Relaxed surfaces of MgZn4Te5 (I-4)

Miller indices refer to the conventional cell with roughly a = 9.7 Å, c = 6.2 Å. A slab's termination, or an adsorbate's site, needn't be the most stable one. Unless it was free, the lattice is the bulk crystal's, which may come from another functional.

A (130) slab (8 Mg, 40 Te and 32 Zn atoms), relaxed in r2SCAN+rVV10 with the first 30 atoms held:
80
Lattice="12.324 0 0 3.081 15.3703 0 0 0 26.6162" pbc="T T F"
Te 4.547 12.625 11.084
Te 10.709 12.625 11.084
Zn 3.075 14.788 11.457
Zn 9.237 14.788 11.457
Te 1.54 1.537 11.771
Te 7.702 1.537 11.771
Zn 6.156 3.656 12.086
Zn 12.318 3.656 12.086
Te 1.466 5.819 12.458
Te 7.628 5.819 12.458
Zn 6.168 8 12.726
Zn 12.33 8 12.726
Te 7.777 10.072 12.979
Te 13.939 10.072 12.979
Mg 6.162 12.296 13.308
Mg 12.324 12.296 13.308
Te 7.777 14.52 13.637
Te 13.939 14.52 13.637
Zn 3.087 1.223 13.89
Zn 9.249 1.223 13.89
Te 4.547 3.403 14.158
Te 10.709 3.403 14.158
Zn 3.075 5.566 14.531
Zn 9.237 5.566 14.531
Te 4.621 7.685 14.845
Te 10.783 7.685 14.845
Zn 3.075 9.804 15.16
Zn 9.237 9.804 15.16
Te 4.547 11.967 15.532
Te 10.709 11.967 15.532
Te 8.25 2.171 7.241
Te 1.508 2.246 7.354
Mg 11.104 1.991 7.771
Te 7.778 6.533 7.79
Te 1.694 6.62 7.859
Zn 6.891 4.155 8.269
Zn 12.933 4.405 8.4
Te 14.036 10.748 8.517
Te 7.827 10.757 8.533
Zn 6.613 8.522 8.93
Zn 12.792 8.55 8.992
Te 7.81 15.054 9.223
Te 13.909 14.961 9.292
Zn 2.994 1.637 9.526
Zn 12.7 12.672 9.484
Zn 6.626 12.813 9.529
Zn 8.969 1.441 9.586
Te 4.771 3.786 9.807
Te 10.836 3.913 9.944
Mg 9.182 6.152 10.131
Mg 3.149 6.048 10.166
Te 4.659 8.345 10.6
Te 10.806 8.364 10.61
Zn 3.064 10.459 10.767
Zn 9.183 10.466 10.752
Zn 3.061 14.135 15.852
Zn 9.188 14.127 15.861
Te 1.576 0.869 16.022
Te 7.73 0.867 16.002
Mg 12.268 3.077 16.482
Mg 6.223 3.162 16.454
Te 1.608 5.3 16.678
Te 7.846 5.426 16.801
Zn 6.071 7.563 17.088
Zn 11.981 7.9 17.061
Zn 6.625 11.736 17.076
Zn 12.702 11.98 17.139
Te 13.905 9.676 17.333
Te 7.815 9.507 17.392
Zn 3.562 0.62 17.637
Zn 9.68 0.762 17.676
Te 7.842 13.772 18.076
Te 14.024 13.918 18.106
Zn 3.692 4.783 18.221
Zn 9.97 5.102 18.34
Te 4.782 2.568 18.76
Te 10.856 2.727 18.829
Mg 1.858 7.233 18.804
Te 4.58 6.958 19.253
Te 11.327 7.076 19.382
